Relaxed crystal structures

La2GeS (R-3m), relaxed in r2SCAN:
{"group": "R-3m", "cell": {"a": 4.337, "c": 21.076}, "sites": [["La", "6c", 0, 0, 0.2505], ["Ge", "3a", 0, 0, 0], ["S", "3b", 0, 0, 0.5]]}

Y6ZnGe2S14 (P3), relaxed in r2SCAN:
{"group": "P3", "cell": {"a": 9.746, "c": 5.917}, "sites": [["Y", "3d", 0.1428, 0.3592, 0], ["Y", "3d", 0.3591, 0.2178, 0.5086], ["Zn", "1a", 0, 0, 0.2921], ["Ge", "1b", "1/3", "2/3", 0.4222], ["Ge", "1c", "2/3", "1/3", 0.9335], ["S", "1b", "1/3", "2/3", 0.7943], ["S", "1c", "2/3", "1/3", 0.3043], ["S", "3d", 0.1015, 0.251, 0.5592], ["S", "3d", 0.0963, 0.5727, 0.2647], ["S", "3d", 0.2483, 0.1457, 0.0785], ["S", "3d", 0.5227, 0.0965, 0.7744]]}
